Relaxed structures from a DFT study of As on Ga's site at the As core of the 90° Shockley partial in GaAs (F-43m)

They can include metastable forms and reference structures, such as a clean host or a free molecule. Learned potentials proposed many of the starting structures, and made any amorphous part.

The defect in the dipole's cell (As289Ga287, charge -3, net moment 1 μB), relaxed in r2SCAN:
576
Lattice="19.6274 -19.6999 0.0151 21.968 19.6999 -0.0305 0 0 16.0337" pbc="T T T"
As 20.45 -16.831 0.029
Ga 22.735 -16.003 0.021
As 15.705 -13.516 0.013
As 22.631 -13.547 0.011
Ga 18.018 -12.704 0.014
As 10.983 -10.266 0.019
As 17.972 -10.244 0.009
Ga 20.289 -9.433 0.004
As 20.309 -6.976 0.002
Ga 29.463 -6.223 -0.002
Ga 8.591 -6.129 0.018
As 29.469 -3.811 -0.003
As 8.499 -3.67 0.021
As 36.176 -3.71 0.031
Ga 3.815 -2.88 0.028
Ga 18.171 -2.864 -0.004
As 18.514 -0.419 -0.005
As 38.223 -0.41 -0.001
Ga 27.914 0.276 -0.007
As 21.151 2.87 -0.01
Ga 23.499 3.686 -0.009
Ga 37.801 3.725 -0.013
Ga 16.647 3.768 -0.005
As 30.646 6.006 0.013
As 23.596 6.147 -0.008
As 16.712 6.206 -0.003
Ga 25.937 6.94 -0.003
Ga 32.957 6.938 -0.007
Ga 19.008 7.008 -0.008
As 25.956 9.409 -0.005
As 19.018 9.456 -0.002
Ga 28.284 10.227 0.004
Ga 14.416 10.265 0.016
Ga 21.322 10.266 -0.006
As 21.277 12.72 -0.002
As 28.249 12.699 -0.006
Ga 16.653 13.538 0.007
Ga 23.583 13.532 -0.005
As 23.478 15.987 -0.003
Ga 18.822 16.824 0.002
Ga 31.704 -2.853 0.092
As 3.488 -0.424 0.102
As 31.375 -0.412 0.107
Ga 1.159 0.412 0.06
Ga 7.917 0.394 0.063
As 14.37 12.71 0.053
Ga 13.882 0.628 0.268
Ga 11.644 0.616 1.305
Ga 12.168 -6.057 1.944
As 12.23 -3.573 1.853
Ga 24.307 0.394 1.931
As 10.977 2.938 1.896
Ga 8.714 7.024 1.943
As 16.997 -16.809 2.032
Ga 19.297 -15.991 2.031
As 19.179 -13.536 2.02
As 26.058 -13.505 1.989
Ga 14.516 -12.713 2.022
Ga 21.48 -12.724 2.014
As 21.43 -10.271 2.008
As 14.481 -10.239 2.011
As 28.312 -10.246 1.982
Ga 30.621 -9.468 1.994
Ga 9.817 -9.41 2.026
Ga 16.809 -9.42 2.016
Ga 23.728 -9.449 2.005
As 16.832 -6.955 2.018
As 23.735 -7.007 2.001
As 30.592 -7.045 1.998
As 9.823 -6.913 2.016
Ga 26.036 -6.204 1.993
Ga 19.166 -6.147 2.008
As 26.09 -3.773 1.987
As 5.029 -3.687 2.037
As 19.281 -3.689 2.011
Ga 21.62 -2.862 1.993
Ga 28.361 -2.922 1.982
Ga 35.008 -2.881 2.033
Ga 14.67 -2.808 1.977
As 28.922 -0.585 2
As 21.941 -0.415 1.982
As 34.858 -0.389 1.956
Ga 17.488 0.419 2.025
Ga 39.296 0.435 2.012
As 31.992 2.718 2.016
As 24.666 2.844 1.977
As 4.254 2.866 2.011
As 17.72 2.879 1.997
Ga 27.075 3.602 1.984
Ga 20.029 3.702 1.997
Ga 34.308 3.655 2.009
Ga 6.505 3.755 1.965
Ga 13.219 3.832 1.965
As 27.114 6.088 1.988
As 34.164 6.126 1.997
As 20.132 6.161 1.996
As 13.276 6.25 1.994
Ga 29.472 6.873 2.013
Ga 15.575 7.015 2
Ga 22.449 6.978 1.995
As 22.475 9.438 1.998
As 29.477 9.38 2
As 15.572 9.453 2.008
Ga 17.863 10.273 2.001
Ga 24.795 10.252 1.997
As 17.813 12.721 2.006
As 24.762 12.716 2
Ga 20.105 13.538 2
Ga 27.082 13.549 2.002
As 19.992 15.99 2
Ga 22.278 16.813 1.995
As 21.984 19.273 2.005
Ga 32.843 -6.134 2.067
As 32.736 -3.675 2.146
Ga 7.345 -2.802 2.071
As 15.201 -0.398 2.055
Ga 4.675 0.418 2.086
As 7.054 -0.345 2.213
As 32.439 0.225 2.19
As 11.753 -0.363 3.631
Ga 11.183 -2.753 3.913
Ga 27.655 0.25 3.877
Ga 9.868 3.808 3.927
As 9.856 6.238 3.938
As 20.451 -16.83 4.036
Ga 22.74 -16.003 4.032
As 22.626 -13.552 4.019
As 15.703 -13.527 4.028
Ga 18.016 -12.712 4.025
Ga 24.915 -12.726 4.008
As 10.981 -10.282 4.024
As 17.972 -10.254 4.017
As 24.863 -10.283 4.005
Ga 27.158 -9.474 3.992
Ga 13.3 -9.396 4.008
Ga 20.286 -9.442 4.012
As 20.307 -6.987 4.009
As 27.143 -7.05 3.997
As 13.313 -6.904 3.984
Ga 29.448 -6.296 4.006
Ga 22.617 -6.163 4.003
Ga 15.667 -6.11 4.021
Ga 8.669 -6.018 4.027
As 29.403 -3.902 3.972
As 22.715 -3.712 3.999
As 36.191 -3.705 4.022
As 15.759 -3.642 4.029
As 8.697 -3.508 4.035
Ga 3.783 -2.889 4.027
Ga 25.029 -2.897 3.985
Ga 18.14 -2.846 4.014
As 25.307 -0.454 3.968
As 3.458 -0.43 4.03
As 38.204 -0.41 4.016
Ga 1.137 0.412 4.024
Ga 14.05 0.401 4.043
Ga 20.848 0.418 4.015
Ga 35.874 0.436 4.023
As 28.198 2.712 3.992
As 14.291 2.877 3.952
As 21.163 2.869 3.994
As 35.485 2.88 4.036
As 7.586 2.996 3.993
Ga 16.585 3.699 3.994
Ga 23.511 3.681 3.979
Ga 37.793 3.716 4.014
As 30.642 5.962 4.005
As 23.609 6.148 3.989
As 16.683 6.157 4
Ga 32.949 6.916 4.005
Ga 12.145 7.035 3.995
Ga 18.985 6.979 3.998
Ga 25.95 6.952 3.983
As 19.004 9.434 4.001
As 25.978 9.429 3.992
As 12.129 9.459 3.997
Ga 14.423 10.265 4.005
Ga 21.308 10.254 4
Ga 28.314 10.262 3.994
As 14.383 12.701 4.019
As 21.263 12.709 4.003
As 28.309 12.755 3.996
Ga 16.659 13.544 4.007
Ga 23.568 13.524 4
As 23.454 15.979 4
Ga 18.833 16.827 4.005
As 18.498 -0.402 4.072
Ga 30.659 3.4 4.061
Ga 31.564 -2.864 4.194
Ga 8.085 0.608 4.298
As 30.943 -0.471 4.544
Ga 10.32 0.604 5.332
As 28.774 -0.661 5.848
As 10.954 2.927 5.906
Ga 19.29 -16 6.044
As 19.173 -13.543 6.033
As 26.052 -13.509 6.026
Ga 14.512 -12.709 6.028
Ga 21.476 -12.728 6.026
As 21.426 -10.274 6.019
As 28.308 -10.262 5.995
As 14.482 -10.239 6.01
Ga 23.726 -9.452 6.007
Ga 30.609 -9.468 6.018
Ga 9.817 -9.416 6.025
Ga 16.809 -9.427 6.019
As 16.838 -6.966 6.011
As 23.73 -7.008 6.008
As 30.589 -7.05 6.021
As 9.822 -6.919 6.028
Ga 19.168 -6.154 6.012
Ga 26.033 -6.215 6.001
Ga 32.872 -6.225 6.047
Ga 12.164 -6.059 6.008
As 26.072 -3.782 6
As 5.001 -3.717 6.02
As 19.285 -3.699 6.008
As 12.217 -3.57 6.006
Ga 28.37 -3.045 5.976
Ga 21.62 -2.871 6.005
Ga 35.035 -2.89 6.026
Ga 7.303 -2.822 6.017
As 21.946 -0.424 6.011
As 34.768 -0.439 5.987
Ga 24.27 0.413 5.979
Ga 39.31 0.419 6.028
As 4.246 2.868 6.023
As 17.698 2.875 6.005
As 24.643 2.857 5.988
Ga 27.031 3.639 5.956
Ga 13.242 3.727 5.966
Ga 20.023 3.691 5.995
Ga 34.252 3.673 6.047
Ga 6.507 3.751 6.023
As 27.1 6.113 5.988
As 34.164 6.141 6.014
As 13.264 6.176 5.982
As 20.127 6.153 6
Ga 29.46 6.891 5.986
Ga 8.715 7.005 5.96
Ga 15.556 6.996 6
Ga 22.447 6.966 5.993
As 15.562 9.442 6.008
As 22.471 9.427 6
As 29.471 9.391 5.994
Ga 24.791 10.237 5.996
Ga 17.857 10.261 6.003
As 17.812 12.71 6.006
As 24.751 12.699 5.999
Ga 20.103 13.537 6.008
Ga 27.068 13.526 5.993
As 19.996 15.989 6.009
Ga 22.283 16.817 6.009
As 22.024 19.281 6.019
As 16.99 -16.823 6.053
As 32.808 -3.805 6.073
Ga 14.625 -2.778 6.056
As 6.763 -0.41 6.097
Ga 4.484 0.404 6.066
Ga 17.311 0.429 6.069
As 31.946 2.769 6.11
As 14.918 -0.327 6.196
Ga 32.408 0.319 6.295
As 10.206 -0.39 7.638
Ga 10.806 -2.78 7.914
As 25.419 -0.434 7.945
Ga 27.806 0.364 7.875
Ga 9.882 3.774 7.925
As 20.453 -16.834 8.048
Ga 22.737 -16.004 8.039
As 15.685 -13.541 8.037
As 22.632 -13.548 8.029
Ga 18.001 -12.718 8.036
Ga 24.91 -12.687 8.018
As 10.979 -10.269 8.037
As 17.964 -10.255 8.028
As 24.87 -10.249 8.014
Ga 13.307 -9.424 8.017
Ga 20.282 -9.439 8.023
Ga 27.172 -9.45 7.999
As 20.305 -6.981 8.022
As 27.171 -7.015 8.006
As 13.342 -6.948 7.992
Ga 22.621 -6.158 8.015
Ga 29.475 -6.232 8.024
Ga 8.591 -6.128 8.031
Ga 15.688 -6.141 8.018
As 29.493 -3.806 8.003
As 8.498 -3.67 8.036
As 15.811 -3.683 8.012
As 22.726 -3.701 8.014
As 36.188 -3.743 8.023
Ga 3.813 -2.884 8.041
Ga 18.168 -2.864 8.016
Ga 25.047 -2.877 8
As 18.514 -0.419 8.015
As 38.196 -0.429 8.02
Ga 35.842 0.335 8.037
Ga 20.837 0.422 7.999
As 28.186 2.81 7.965
As 35.456 2.808 8.032
As 7.642 2.874 8.002
As 21.15 2.871 8.004
As 14.368 3.009 8.003
Ga 30.604 3.575 8.039
Ga 23.497 3.688 7.992
Ga 37.755 3.695 8.028
Ga 16.648 3.772 8.008
As 23.595 6.148 8.002
As 30.611 6.07 8.015
As 9.849 6.207 7.958
As 16.711 6.211 8.008
Ga 25.936 6.943 7.997
Ga 32.945 6.933 8.017
Ga 12.145 6.992 7.985
Ga 19.009 7.008 8.005
As 12.134 9.419 7.991
As 25.954 9.411 8.004
As 19.016 9.456 8.009
Ga 14.423 10.244 8.019
Ga 28.284 10.224 8.002
Ga 21.321 10.263 8.006
As 14.381 12.678 8.043
As 21.275 12.717 8.01
As 28.248 12.697 8.002
Ga 16.66 13.519 8.011
Ga 23.582 13.529 8.008
As 23.476 15.984 8.009
Ga 18.823 16.813 8.013
Ga 31.78 -3.015 8.13
As 3.486 -0.428 8.115
Ga 1.155 0.407 8.073
Ga 7.918 0.392 8.078
Ga 13.884 0.628 8.284
As 32.268 -0.676 8.501
Ga 11.644 0.615 9.32
As 12.229 -3.57 9.869
As 28.686 -0.49 9.941
As 10.979 2.936 9.913
As 16.998 -16.828 10.046
Ga 19.294 -15.996 10.046
As 19.178 -13.54 10.035
As 26.056 -13.511 10.006
Ga 14.469 -12.758 10.039
Ga 21.48 -12.721 10.03
As 14.462 -10.27 10.028
As 21.435 -10.266 10.024
As 28.308 -10.26 9.999
Ga 30.618 -9.5 10.009
Ga 9.816 -9.4 10.04
Ga 16.793 -9.438 10.033
Ga 23.736 -9.438 10.021
As 30.602 -7.083 10.011
As 16.825 -6.967 10.036
As 23.751 -6.989 10.017
As 9.822 -6.906 10.032
Ga 19.16 -6.153 10.027
Ga 26.057 -6.18 10.008
Ga 12.168 -6.053 9.96
As 19.278 -3.692 10.032
As 26.133 -3.73 10.003
Ga 21.615 -2.861 10.016
Ga 28.443 -2.946 10.002
Ga 35.085 -2.894 10.041
Ga 14.669 -2.805 9.995
As 34.644 -0.499 9.979
As 21.937 -0.412 10.008
Ga 17.488 0.424 10.044
Ga 24.297 0.41 9.961
Ga 39.295 0.41 10.022
As 4.256 2.862 10.026
As 17.722 2.884 10.014
As 24.643 2.858 9.997
Ga 34.17 3.528 10.03
Ga 27.032 3.636 9.996
Ga 6.505 3.749 9.981
Ga 20.033 3.706 10.014
Ga 13.221 3.829 9.981
As 34.108 6.048 10.014
As 27.099 6.114 10.005
As 13.277 6.247 10.01
As 20.133 6.165 10.013
Ga 29.447 6.923 10.024
Ga 8.712 7.013 9.96
Ga 15.577 7.013 10.016
Ga 22.452 6.977 10.011
As 15.572 9.449 10.026
As 22.474 9.438 10.015
As 29.466 9.413 10.015
Ga 24.796 10.248 10.013
Ga 17.864 10.267 10.018
As 17.815 12.712 10.02
As 24.761 12.712 10.016
Ga 20.105 13.531 10.016
Ga 27.081 13.542 10.016
As 19.994 15.979 10.013
Ga 22.278 16.806 10.01
As 21.987 19.266 10.018
Ga 32.88 -6.256 10.095
As 5.028 -3.692 10.052
Ga 7.344 -2.804 10.086
As 15.201 -0.395 10.073
Ga 4.674 0.413 10.1
As 31.716 2.723 10.074
As 32.848 -3.841 10.15
As 7.053 -0.347 10.228
Ga 30.977 0.33 10.257
As 11.752 -0.362 11.648
Ga 11.182 -2.751 11.93
Ga 27.649 0.357 11.949
Ga 35.863 0.38 11.93
Ga 9.867 3.803 11.944
As 20.457 -16.833 12.047
Ga 22.744 -16.003 12.045
As 22.628 -13.551 12.034
As 15.694 -13.541 12.037
Ga 18.008 -12.718 12.036
Ga 24.917 -12.725 12.024
As 10.98 -10.267 12.038
As 17.971 -10.259 12.031
As 24.865 -10.281 12.021
Ga 27.159 -9.476 12.007
Ga 13.3 -9.392 12.021
Ga 20.287 -9.441 12.028
As 20.313 -6.984 12.024
As 27.146 -7.048 12.011
As 13.313 -6.901 11.999
Ga 29.456 -6.325 12.007
Ga 22.626 -6.156 12.019
Ga 15.666 -6.108 12.036
Ga 8.668 -6.016 12.045
As 29.448 -3.921 11.988
As 22.733 -3.702 12.013
As 36.213 -3.733 12.047
As 15.757 -3.64 12.045
Ga 3.783 -2.893 12.044
Ga 25.052 -2.884 12.006
Ga 18.137 -2.844 12.031
As 3.461 -0.434 12.046
As 25.326 -0.433 11.999
As 38.218 -0.425 12.03
Ga 1.142 0.408 12.035
Ga 20.848 0.422 12.041
As 28.167 2.795 12.021
As 35.462 2.836 12.021
As 14.292 2.879 11.97
As 21.162 2.873 12.017
As 7.586 2.993 12.011
Ga 16.586 3.702 12.013
Ga 23.51 3.687 12.013
Ga 37.768 3.697 12.007
As 30.608 6.078 12.048
As 9.856 6.233 11.956
As 16.682 6.161 12.021
As 23.608 6.152 12.014
Ga 32.947 6.936 12.011
Ga 12.145 7.026 12.013
Ga 18.985 6.981 12.019
Ga 25.95 6.955 12.017
As 12.132 9.448 12.016
As 19.002 9.436 12.024
As 25.977 9.431 12.017
Ga 14.432 10.236 12.041
Ga 21.308 10.253 12.02
Ga 28.309 10.268 12.023
As 21.262 12.708 12.023
As 28.307 12.759 12.018
Ga 16.671 13.525 12.032
Ga 23.568 13.521 12.019
As 23.452 15.976 12.018
Ga 18.848 16.82 12.025
As 8.695 -3.506 12.052
Ga 31.674 -3.038 12.145
As 18.498 -0.399 12.091
Ga 14.049 0.403 12.06
Ga 30.596 3.586 12.062
As 14.402 12.663 12.073
Ga 8.084 0.604 12.315
As 31.183 -0.64 12.538
Ga 10.319 0.603 13.35
As 28.898 -0.627 13.789
As 10.953 2.926 13.925
As 16.998 -16.82 14.046
Ga 19.296 -15.997 14.049
As 19.178 -13.539 14.043
As 26.052 -13.509 14.042
Ga 14.523 -12.698 14.036
Ga 21.481 -12.723 14.039
As 21.432 -10.268 14.034
As 28.31 -10.261 14.011
As 14.487 -10.23 14.022
Ga 30.611 -9.468 14.031
Ga 9.818 -9.41 14.045
Ga 16.815 -9.421 14.033
Ga 23.733 -9.443 14.023
As 16.842 -6.962 14.025
As 23.743 -6.996 14.022
As 30.59 -7.049 14.037
As 9.822 -6.915 14.046
Ga 19.173 -6.15 14.027
Ga 26.05 -6.196 14.016
Ga 12.165 -6.057 14.024
As 26.111 -3.755 14.01
As 5.001 -3.716 14.04
As 19.29 -3.696 14.019
As 12.216 -3.568 14.022
Ga 28.424 -3.026 13.981
Ga 21.626 -2.867 14.019
Ga 35.048 -2.909 14.04
Ga 7.303 -2.822 14.036
As 21.96 -0.422 14.03
As 34.85 -0.449 13.972
Ga 24.29 0.412 14.026
Ga 39.331 0.423 14.026
As 31.967 2.8 14.015
As 4.245 2.868 14.04
As 17.698 2.876 14.024
As 24.645 2.859 14.023
Ga 27.031 3.637 14.03
Ga 13.241 3.727 13.985
Ga 20.022 3.693 14.018
Ga 34.267 3.707 14.012
Ga 6.507 3.751 14.039
As 27.101 6.113 14.029
As 13.264 6.176 14.004
As 20.127 6.155 14.021
As 34.172 6.166 14.016
Ga 8.716 7.006 13.975
Ga 15.557 6.992 14.028
Ga 22.447 6.968 14.018
As 15.564 9.437 14.048
As 22.47 9.429 14.022
As 29.468 9.406 14.035
Ga 24.791 10.238 14.021
Ga 17.858 10.263 14.031
As 17.814 12.712 14.04
As 24.751 12.7 14.02
Ga 20.106 13.537 14.032
Ga 27.067 13.527 14.016
As 19.999 15.99 14.036
Ga 22.287 16.817 14.03
As 22.04 19.281 14.036
Ga 32.872 -6.222 14.083
As 32.813 -3.793 14.145
Ga 14.624 -2.777 14.072
As 6.762 -0.41 14.117
Ga 4.484 0.404 14.083
Ga 17.308 0.43 14.086
Ga 29.453 6.911 14.056
As 14.916 -0.325 14.213
Ga 32.581 0.392 14.223
As 10.206 -0.39 15.656
Ga 10.807 -2.78 15.932
Ga 9.882 3.778 15.943
Ga 24.91 -12.687 16.033
As 24.869 -10.25 16.03
Ga 13.312 -9.42 16.031
Ga 27.17 -9.449 16.014
As 27.165 -7.018 16.022
As 13.344 -6.945 16.007
Ga 22.625 -6.158 16.029
Ga 15.691 -6.138 16.032
As 15.813 -3.681 16.026
As 22.731 -3.703 16.022
Ga 25.053 -2.88 16.017
As 25.471 -0.449 15.961
Ga 20.838 0.42 16.014
Ga 35.91 0.448 15.955
As 28.24 2.751 15.998
As 7.641 2.876 16.02
As 35.494 2.887 16.009
As 14.367 3.008 16.022
Ga 30.676 3.471 16.013
As 9.849 6.212 15.975
Ga 12.145 7.002 16.004
As 12.131 9.432 16.012
